Relaxed crystal structures

Sc5Ga2Te2 (Cmce), relaxed in r2SCAN:
{"group": "Cmce", "cell": {"a": 14.455, "b": 7.448, "c": 7.428}, "sites": [["Sc", "4a", 0, 0, 0], ["Sc", "16g", 0.1251, 0.1661, 0.3317], ["Ga", "8f", 0, 0.1277, 0.6256], ["Te", "8d", 0.2058, 0, 0]]}

Sc7Rh2Te2 (Imm2), relaxed in r2SCAN:
{"group": "Imm2", "cell": {"a": 3.734, "b": 14.591, "c": 8.899}, "sites": [["Sc", "2a", 0, 0, 0], ["Sc", "4d", 0, 0.132, 0.414], ["Sc", "4d", 0, 0.3154, 0.629], ["Sc", "4d", 0, 0.3534, 0.2667], ["Rh", "4d", 0, 0.2366, 0.9375], ["Te", "2a", 0, 0, 0.6633], ["Te", "2b", 0, 0.5, 0.7628]]}

Sc3Bi2Te (C2/m), relaxed in r2SCAN:
{"group": "C2/m", "cell": {"a": 7.311, "b": 12.668, "c": 7.315, "beta": 109.48}, "sites": [["Sc", "4i", 0.2529, 0, 0.7522], ["Sc", "8j", 0.2502, 0.1656, 0.2474], ["Bi", "2a", 0, 0, 0], ["Bi", "2d", 0, 0.5, 0.5], ["Bi", "4g", 0, 0.3328, 0], ["Te", "4h", 0, 0.1665, 0.5]]}

Sc3Bi2Te (P63/mmc), relaxed in r2SCAN:
{"group": "P6_3/mmc", "cell": {"a": 4.231, "c": 20.655}, "sites": [["Sc", "2a", 0, 0, 0], ["Sc", "4f", "1/3", "2/3", 0.6638], ["Bi", "4f", "1/3", "2/3", 0.0836], ["Te", "2b", 0, 0, 0.25]]}
